Relaxed point defects in Mg2CdSe3 (Cc)

Each is one defect in a periodic cell, named by the atoms that it adds and removes. Nearby atoms may have rearranged, and its site needn't be the most stable one. Unless it was free, the lattice is the bulk crystal's, which may come from another functional.

One interstitial Ga atom (Cd8GaMg16Se24, charge +3), loosely relaxed in r2SCAN+rVV10:
49
Lattice="6.1136 -6.3454 -6.9047 6.1136 6.3454 -6.9047 8.5395 -6.3454 6.9172" pbc="T T T"
Mg 11.023 -1.108 -10.346
Se 13.426 -1.16 -9.532
Se 9.775 -3.122 -9.437
Se 9.899 0.992 -9.441
Mg 13.351 -5.18 -7.043
Mg 6.17 -5.31 -6.884
Mg 9.798 -3.174 -6.893
Cd 13.398 -1.097 -6.912
Mg 9.781 0.991 -6.898
Mg 6.162 3.147 -6.878
Cd 6.032 -1.091 -6.485
Se 8.579 -5.239 -6.053
Se 12.181 1.07 -6.061
Se 15.797 -5.425 -6.008
Se 12.178 -3.244 -5.992
Se 8.574 -1.094 -6.045
Se 8.555 3.03 -6
Ga 14.658 -7.418 -5.151
Mg 4.902 -3.265 -3.452
Mg 12.234 -3.22 -3.454
Mg 8.554 -1.082 -3.483
Cd 8.51 -5.322 -3.413
Cd 4.881 1.073 -3.402
Cd 12.241 1.065 -3.433
Mg 8.549 3.135 -3.449
Mg 12.031 -7.406 -3.318
Cd 15.992 -5.082 -3.243
Se 14.628 -7.452 -2.753
Se 3.68 -1.162 -2.68
Se 10.974 -1.135 -2.713
Se 7.299 -3.118 -2.627
Se 7.394 1.015 -2.625
Se 10.929 -9.522 -2.512
Se 11.004 -5.253 -2.512
Se 14.598 -3.057 -2.507
Cd 11.281 -1.094 -0.178
Mg 7.234 -3.301 -0.135
Cd 3.329 -1.12 -0.119
Mg 10.978 -9.457 0.01
Mg 10.976 -5.409 -0.002
Se 13.343 -5.202 0.846
Se 13.341 -9.671 0.893
Se 9.773 -7.427 0.926
Se 6.274 -1.067 0.942
Se 13.587 -1.079 0.936
Se 9.666 -3.088 0.952
Mg 9.781 -7.407 3.472
Mg 9.839 -3.334 3.609
Se 8.592 -5.351 4.392

One interstitial Ga atom (Cd16GaMg32Se48, charge +1), relaxed in r2SCAN+rVV10:
97
Lattice="-14.6531 0 -0.0125 -7.3265 12.6908 -0.0062 4.9006 0 -13.8157" pbc="T T T"
Mg -5.943 7.421 -13.759
Mg -9.798 9.655 -13.774
Cd -9.914 5.018 -13.703
Se -7.35 1.133 -13.009
Se -0.043 1.097 -13.006
Se -10.997 7.429 -13.014
Se -3.574 7.443 -12.985
Se -14.646 9.455 -12.954
Se -11.113 2.917 -12.888
Se -3.697 3.119 -12.935
Se -7.291 5.286 -12.942
Se 0.098 5.284 -12.941
Se -7.328 9.475 -12.918
Se -3.591 11.594 -12.921
Se -10.96 11.705 -12.921
Cd -7.317 1.07 -10.358
Cd 0.005 1.072 -10.357
Mg -3.651 3.155 -10.37
Mg -7.336 5.288 -10.351
Mg -0.008 5.278 -10.382
Mg -14.64 9.504 -10.393
Mg -3.666 11.623 -10.36
Mg -10.992 11.667 -10.36
Mg -10.988 3.102 -10.321
Cd -10.976 7.417 -10.336
Cd -3.65 7.417 -10.33
Mg -7.311 9.507 -10.339
Se -12.227 5.208 -9.605
Se -4.911 5.226 -9.563
Se -15.894 11.569 -9.572
Se -8.574 11.573 -9.555
Se -4.827 1.068 -9.472
Se -8.581 3.235 -9.486
Se -1.25 3.237 -9.485
Se -8.48 7.399 -9.482
Se -1.144 7.396 -9.505
Se -12.23 9.596 -9.527
Se -4.91 9.575 -9.47
Se 2.489 1.018 -9.446
Cd -12.173 5.19 -6.965
Mg -15.939 7.39 -6.974
Mg -12.179 9.575 -6.974
Mg -12.231 1.03 -6.902
Mg -4.897 1.048 -6.916
Mg -8.54 3.18 -6.921
Mg -1.221 3.178 -6.925
Cd -4.889 5.255 -6.911
Mg -8.555 7.39 -6.92
Mg -4.882 9.53 -6.909
Cd -15.872 11.613 -6.926
Cd -8.547 11.603 -6.909
Se -13.452 7.443 -6.322
Se -9.8 1.11 -6.114
Se -2.472 1.105 -6.11
Se -6.132 7.451 -6.112
Se -13.477 3.094 -6.026
Se -6.143 3.097 -6.031
Se -9.708 5.282 -6.031
Se -2.382 5.282 -6.028
Se -17.126 9.446 -6.042
Se -9.808 9.436 -6.032
Se -13.375 11.627 -6.035
Se -6.057 11.618 -6.015
Cd -13.406 7.47 -3.772
Cd -9.762 1.081 -3.474
Cd -2.439 1.067 -3.471
Mg -13.418 3.142 -3.471
Mg -6.095 3.155 -3.476
Mg -9.765 5.273 -3.477
Mg -2.465 5.298 -3.476
Cd -6.098 7.423 -3.471
Mg -17.11 9.507 -3.488
Mg -9.746 9.515 -3.478
Mg -6.117 11.637 -3.464
Mg -13.433 11.662 -3.482
Se -7.347 5.231 -2.663
Se -18.341 11.585 -2.668
Se -11.017 11.57 -2.657
Se -7.269 1.061 -2.578
Se 0.054 1.057 -2.568
Se -11.025 3.243 -2.579
Se -3.687 3.238 -2.586
Se -14.667 5.254 -2.641
Se -10.935 7.398 -2.592
Se -3.599 7.403 -2.578
Se -14.683 9.582 -2.6
Se -7.356 9.581 -2.576
Ga -13.471 7.295 -0.941
Mg -14.65 0.969 -0.033
Mg -7.351 1.083 -0.026
Mg -10.984 3.181 -0.026
Mg -3.727 3.162 -0.037
Cd -7.289 5.231 -0.025
Mg -18.341 7.397 -0.041
Mg -7.286 9.538 -0.022
Cd -18.343 11.638 -0.03
Cd -10.969 11.645 -0.017

One interstitial Ga atom (Cd16GaMg32Se48, charge +2, atomic moments summing to 0.7 μB), relaxed in r2SCAN+rVV10:
97
Lattice="-14.6531 0 -0.0125 -7.3265 12.6908 -0.0062 4.9006 0 -13.8157" pbc="T T T"
Se -7.331 1.103 -12.996
Se 0.01 1.144 -12.983
Se -3.695 7.412 -12.992
Se -11.006 7.481 -12.995
Se -3.685 3.088 -12.914
Se -11.024 3.152 -12.927
Se -7.274 5.284 -12.916
Se 0.055 5.303 -12.907
Se -7.329 9.425 -12.915
Se -14.674 9.47 -12.926
Se -10.836 11.637 -12.906
Se -3.587 11.642 -12.932
Ga -15.821 11.66 -12.094
Mg -10.997 3.186 -10.369
Mg -3.618 3.176 -10.356
Mg -7.316 5.326 -10.359
Cd -10.954 7.409 -10.35
Mg -7.322 9.491 -10.351
Cd -0.003 1.092 -10.333
Mg 0.012 5.278 -10.349
Cd -3.662 7.385 -10.346
Mg -14.57 9.377 -10.252
Mg -10.952 11.626 -10.346
Mg -3.799 11.641 -10.27
Cd -7.21 1.254 -10.21
Se -15.886 11.588 -9.553
Se -8.54 11.578 -9.551
Se 2.501 1.093 -9.454
Se -1.238 3.249 -9.454
Se -12.228 5.248 -9.546
Se -4.907 5.21 -9.538
Se -8.476 7.405 -9.457
Se -4.917 9.547 -9.463
Se -12.197 9.587 -9.458
Se -4.746 1.052 -9.441
Se -8.607 3.301 -9.449
Se -1.175 7.36 -9.441
Mg -12.231 1.068 -6.902
Mg -4.86 1.071 -6.87
Mg -8.521 3.226 -6.876
Mg -1.199 3.2 -6.893
Cd -12.192 5.281 -6.896
Cd -4.862 5.26 -6.888
Mg -15.862 7.363 -6.888
Mg -8.547 7.395 -6.899
Mg -12.174 9.517 -6.89
Mg -4.886 9.523 -6.895
Cd -8.524 11.609 -6.9
Cd -15.857 11.619 -6.693
Se -9.794 1.14 -6.115
Se -2.438 1.113 -6.101
Se -6.122 7.449 -6.102
Se -13.446 7.465 -6.093
Se -13.453 3.121 -6.027
Se -6.127 3.103 -6.01
Se -9.706 5.301 -6.006
Se -2.378 5.282 -5.997
Se -17.126 9.428 -6.042
Se -9.779 9.453 -6.024
Se -13.333 11.636 -6.026
Se -6.024 11.637 -6.03
Cd -9.735 1.118 -3.463
Cd -2.447 1.114 -3.469
Mg -13.424 3.188 -3.481
Mg -6.093 3.159 -3.453
Mg -9.778 5.3 -3.456
Cd -13.421 7.425 -3.453
Cd -6.098 7.39 -3.471
Mg -17.064 9.474 -3.475
Mg -9.764 9.476 -3.476
Mg -13.427 11.64 -3.458
Mg -6.123 11.642 -3.488
Mg -2.45 5.298 -3.448
Se -18.331 11.583 -2.733
Se -10.982 11.582 -2.676
Se -7.255 1.052 -2.564
Se 0.066 1.065 -2.606
Se -11.029 3.24 -2.569
Se -3.697 3.253 -2.559
Se -14.682 5.244 -2.649
Se -7.358 5.223 -2.642
Se -10.931 7.398 -2.564
Se -3.612 7.409 -2.561
Se -14.675 9.594 -2.574
Se -7.349 9.581 -2.611
Cd -18.098 11.617 -0.157
Mg -14.73 1.186 -0.121
Mg -7.398 9.408 -0.109
Cd -11.182 11.613 -0.075
Mg -7.307 1.079 -0.014
Mg -3.666 3.225 -0.013
Mg -10.937 3.278 -0.036
Cd -7.326 5.236 -0.014
Cd -14.656 5.305 -0.022
Mg -18.281 7.317 -0.044
Mg -11.011 7.369 -0.022
Mg -14.622 9.512 -0.024
